Relaxed surfaces of SmTiNO2 (P21)

Miller indices refer to the conventional cell with roughly a = 7.8 Å, b = 5.6 Å, c = 5.4 Å, beta = 90.1°. A slab's termination, or an adsorbate's site, needn't be the most stable one. Unless it was free, the lattice is the bulk crystal's, which may come from another functional.

A (001) slab (8 N, 16 O, 8 Sm and 8 Ti atoms), relaxed in r2SCAN:
40
Lattice="5.5624 0 0 0 7.7888 0 0 0 25.8883" pbc="T T F"
O 3.76 5.966 7.925
O 3.802 1.84 8.015
O 5.54 3.895 8.504
Sm 3.054 3.907 8.809
Sm 2.645 0.015 8.884
Ti 5.334 5.851 8.929
Ti 5.411 1.937 8.986
N 0.19 0.012 9.069
O 1.696 5.503 9.949
N 1.686 2.251 9.959
N 4.46 5.543 10.505
O 4.505 2.283 10.585
N 2.925 0.004 11.199
Ti 2.679 1.924 11.493
Sm 0.348 3.951 11.544
Ti 2.797 5.917 11.521
Sm 5.36 7.78 11.629
O 2.663 3.896 12.078
O 1.145 6.148 12.632
O 1.146 1.642 12.689
O 3.927 6.143 13.199
O 3.926 1.638 13.256
O 5.444 3.889 13.81
Sm 2.578 0.005 14.259
Sm 3.129 3.834 14.344
Ti 0.016 1.868 14.367
Ti 5.46 5.861 14.395
N 0.144 7.781 14.689
O 1.724 5.503 15.303
N 1.679 2.242 15.383
O 4.478 2.282 15.939
N 4.467 5.534 15.93
N 2.971 7.774 16.819
Ti 2.63 5.848 16.902
Ti 2.553 1.934 16.96
Sm 5.427 7.77 17.005
Sm 0.272 3.878 17.079
O 2.759 3.89 17.384
O 1.021 5.945 17.874
O 0.979 1.819 17.963

A (001) slab with CO added as an adsorbate (1 C, 8 N, 17 O, 8 Sm and 8 Ti atoms), relaxed in r2SCAN with the first 28 atoms held:
42
Lattice="5.5624 0 0 0 7.7888 0 0 0 25.8883" pbc="T T F"
O 3.76 5.966 6.675
O 3.802 1.84 6.765
O 5.54 3.895 7.254
Sm 2.645 0.015 7.634
Sm 3.054 3.907 7.559
Ti 5.411 1.937 7.736
Ti 5.334 5.851 7.679
N 0.19 0.012 7.819
N 1.686 2.251 8.709
O 1.696 5.503 8.699
O 4.505 2.283 9.335
N 4.46 5.543 9.255
N 2.925 0.004 9.949
Ti 2.679 1.924 10.243
Sm 0.348 3.951 10.294
Ti 2.797 5.917 10.271
Sm 5.36 7.78 10.379
O 2.663 3.896 10.828
O 1.146 1.642 11.439
O 1.145 6.148 11.382
O 3.927 6.143 11.949
O 3.926 1.638 12.006
O 5.444 3.889 12.56
Sm 2.578 0.005 13.009
Ti 0.016 1.868 13.117
Sm 3.129 3.834 13.094
Ti 5.46 5.861 13.145
N 0.144 7.781 13.439
O 1.712 5.484 14.051
N 1.6 2.378 14.226
O 4.369 2.219 14.653
N 4.401 5.556 14.665
N 2.525 0.002 15.443
Ti 2.516 2.096 15.793
Ti 2.648 5.633 15.754
Sm 0.112 7.699 15.838
Sm 5.432 3.815 16.003
O 3.119 3.869 16.386
C 3.188 7.51 16.551
O 0.999 5.735 16.656
O 0.998 1.904 16.783
O 3.76 0.679 17.204

A (001) slab with CO added as an adsorbate (1 C, 8 N, 17 O, 8 Sm and 8 Ti atoms), relaxed in r2SCAN with the first 28 atoms held:
42
Lattice="5.5624 0 0 0 7.7888 0 0 0 25.8883" pbc="T T F"
O 3.76 5.966 6.675
O 3.802 1.84 6.765
O 5.54 3.895 7.254
Sm 2.645 0.015 7.634
Sm 3.054 3.907 7.559
Ti 5.411 1.937 7.736
Ti 5.334 5.851 7.679
N 0.19 0.012 7.819
N 1.686 2.251 8.709
O 1.696 5.503 8.699
O 4.505 2.283 9.335
N 4.46 5.543 9.255
N 2.925 0.004 9.949
Ti 2.679 1.924 10.243
Sm 0.348 3.951 10.294
Ti 2.797 5.917 10.271
Sm 5.36 7.78 10.379
O 2.663 3.896 10.828
O 1.146 1.642 11.439
O 1.145 6.148 11.382
O 3.927 6.143 11.949
O 3.926 1.638 12.006
O 5.444 3.889 12.56
Sm 2.578 0.005 13.009
Ti 0.016 1.868 13.117
Sm 3.129 3.834 13.094
Ti 5.46 5.861 13.145
N 0.144 7.781 13.439
N 1.679 2.245 14.125
O 1.701 5.474 14.082
O 4.484 2.28 14.685
N 4.455 5.539 14.678
N 2.964 7.784 15.543
Ti 2.55 1.951 15.707
Ti 2.672 5.886 15.692
Sm 0.307 3.896 15.776
Sm 5.433 7.777 15.751
O 2.751 3.853 16.133
O 0.975 1.815 16.706
O 1.023 5.956 16.652
C 3.414 5.913 17.925
O 3.446 5.845 19.05

A (001) slab with CO added as an adsorbate (1 C, 8 N, 17 O, 8 Sm and 8 Ti atoms), relaxed in r2SCAN with the first 28 atoms held:
42
Lattice="5.5624 0 0 0 7.7888 0 0 0 25.8883" pbc="T T F"
O 3.76 5.966 6.675
O 3.802 1.84 6.765
O 5.54 3.895 7.254
Sm 2.645 0.015 7.634
Sm 3.054 3.907 7.559
Ti 5.411 1.937 7.736
Ti 5.334 5.851 7.679
N 0.19 0.012 7.819
N 1.686 2.251 8.709
O 1.696 5.503 8.699
O 4.505 2.283 9.335
N 4.46 5.543 9.255
N 2.925 0.004 9.949
Ti 2.679 1.924 10.243
Sm 0.348 3.951 10.294
Ti 2.797 5.917 10.271
Sm 5.36 7.78 10.379
O 2.663 3.896 10.828
O 1.146 1.642 11.439
O 1.145 6.148 11.382
O 3.927 6.143 11.949
O 3.926 1.638 12.006
O 5.444 3.889 12.56
Sm 2.578 0.005 13.009
Ti 0.016 1.868 13.117
Sm 3.129 3.834 13.094
Ti 5.46 5.861 13.145
N 0.144 7.781 13.439
O 1.738 5.526 14.038
N 1.69 2.225 14.123
O 4.485 2.287 14.699
N 4.475 5.528 14.687
Ti 2.632 5.857 15.638
N 2.981 7.774 15.564
Ti 2.554 1.933 15.699
Sm 5.428 7.775 15.749
Sm 0.255 3.884 15.888
O 2.735 3.891 16.139
O 1.034 5.964 16.631
O 0.995 1.8 16.724
C 4.601 3.89 18.382
O 4.076 3.884 19.376

A (001) slab (8 N, 16 O, 8 Sm and 8 Ti atoms), relaxed in r2SCAN with the first 28 atoms held:
40
Lattice="5.5624 0 0 0 7.7888 0 0 0 25.8883" pbc="T T F"
O 3.76 5.966 6.675
O 3.802 1.84 6.765
O 5.54 3.895 7.254
Sm 2.645 0.015 7.634
Sm 3.054 3.907 7.559
Ti 5.411 1.937 7.736
Ti 5.334 5.851 7.679
N 0.19 0.012 7.819
N 1.686 2.251 8.709
O 1.696 5.503 8.699
O 4.505 2.283 9.335
N 4.46 5.543 9.255
N 2.925 0.004 9.949
Ti 2.679 1.924 10.243
Sm 0.348 3.951 10.294
Ti 2.797 5.917 10.271
Sm 5.36 7.78 10.379
O 2.663 3.896 10.828
O 1.146 1.642 11.439
O 1.145 6.148 11.382
O 3.927 6.143 11.949
O 3.926 1.638 12.006
O 5.444 3.889 12.56
Sm 2.578 0.005 13.009
Ti 0.016 1.868 13.117
Sm 3.129 3.834 13.094
Ti 5.46 5.861 13.145
N 0.144 7.781 13.439
O 1.757 5.555 14.023
N 1.688 2.243 14.139
O 4.455 2.234 14.67
N 4.441 5.559 14.67
N 2.892 7.759 15.626
Ti 2.462 1.968 15.748
Ti 2.557 5.841 15.663
Sm 5.367 7.754 15.732
Sm 5.359 3.864 16.069
O 3.044 3.856 16.305
O 0.949 5.845 16.608
O 0.888 1.867 16.719

A (001) slab (8 N, 16 O, 8 Sm and 8 Ti atoms), relaxed in HSE06+D4 with the first 28 atoms held:
40
Lattice="5.5624 0 0 0 7.7888 0 0 0 25.8883" pbc="T T F"
O 3.76 5.966 6.675
O 3.802 1.84 6.765
O 5.54 3.895 7.254
Sm 2.645 0.015 7.634
Sm 3.054 3.907 7.559
Ti 5.411 1.937 7.736
Ti 5.334 5.851 7.679
N 0.19 0.012 7.819
N 1.686 2.251 8.709
O 1.696 5.503 8.699
O 4.505 2.283 9.335
N 4.46 5.543 9.255
N 2.925 0.004 9.949
Ti 2.679 1.924 10.243
Sm 0.348 3.951 10.294
Ti 2.797 5.917 10.271
Sm 5.36 7.78 10.379
O 2.663 3.896 10.828
O 1.146 1.642 11.439
O 1.145 6.148 11.382
O 3.927 6.143 11.949
O 3.926 1.638 12.006
O 5.444 3.889 12.56
Sm 2.578 0.005 13.009
Ti 0.016 1.868 13.117
Sm 3.129 3.834 13.094
Ti 5.46 5.861 13.145
N 0.144 7.781 13.439
O 1.754 5.555 14.004
N 1.691 2.239 14.113
O 4.462 2.227 14.649
N 4.441 5.568 14.65
Ti 2.55 5.849 15.626
N 2.884 7.756 15.584
Ti 2.453 1.965 15.707
Sm 5.359 7.748 15.707
Sm 5.358 3.866 16.022
O 3.04 3.853 16.237
O 0.962 5.84 16.569
O 0.895 1.869 16.674

A (001) slab with CO added as an adsorbate (1 C, 8 N, 17 O, 8 Sm and 8 Ti atoms), relaxed in HSE06+D4 with the first 28 atoms held:
42
Lattice="5.5624 0 0 0 7.7888 0 0 0 25.8883" pbc="T T F"
O 3.76 5.966 6.675
O 3.802 1.84 6.765
O 5.54 3.895 7.254
Sm 2.645 0.015 7.634
Sm 3.054 3.907 7.559
Ti 5.411 1.937 7.736
Ti 5.334 5.851 7.679
N 0.19 0.012 7.819
N 1.686 2.251 8.709
O 1.696 5.503 8.699
O 4.505 2.283 9.335
N 4.46 5.543 9.255
N 2.925 0.004 9.949
Ti 2.679 1.924 10.243
Sm 0.348 3.951 10.294
Ti 2.797 5.917 10.271
Sm 5.36 7.78 10.379
O 2.663 3.896 10.828
O 1.146 1.642 11.439
O 1.145 6.148 11.382
O 3.927 6.143 11.949
O 3.926 1.638 12.006
O 5.444 3.889 12.56
Sm 2.578 0.005 13.009
Ti 0.016 1.868 13.117
Sm 3.129 3.834 13.094
Ti 5.46 5.861 13.145
N 0.144 7.781 13.439
O 1.709 5.478 14.038
N 1.605 2.37 14.199
O 4.374 2.224 14.626
N 4.404 5.567 14.645
N 2.52 0.002 15.417
Ti 2.509 2.092 15.749
Ti 2.642 5.637 15.718
Sm 0.12 7.692 15.816
Sm 5.434 3.821 15.952
O 3.112 3.872 16.309
C 3.189 7.5 16.512
O 1.014 5.73 16.619
O 1.007 1.914 16.735
O 3.767 0.654 17.161
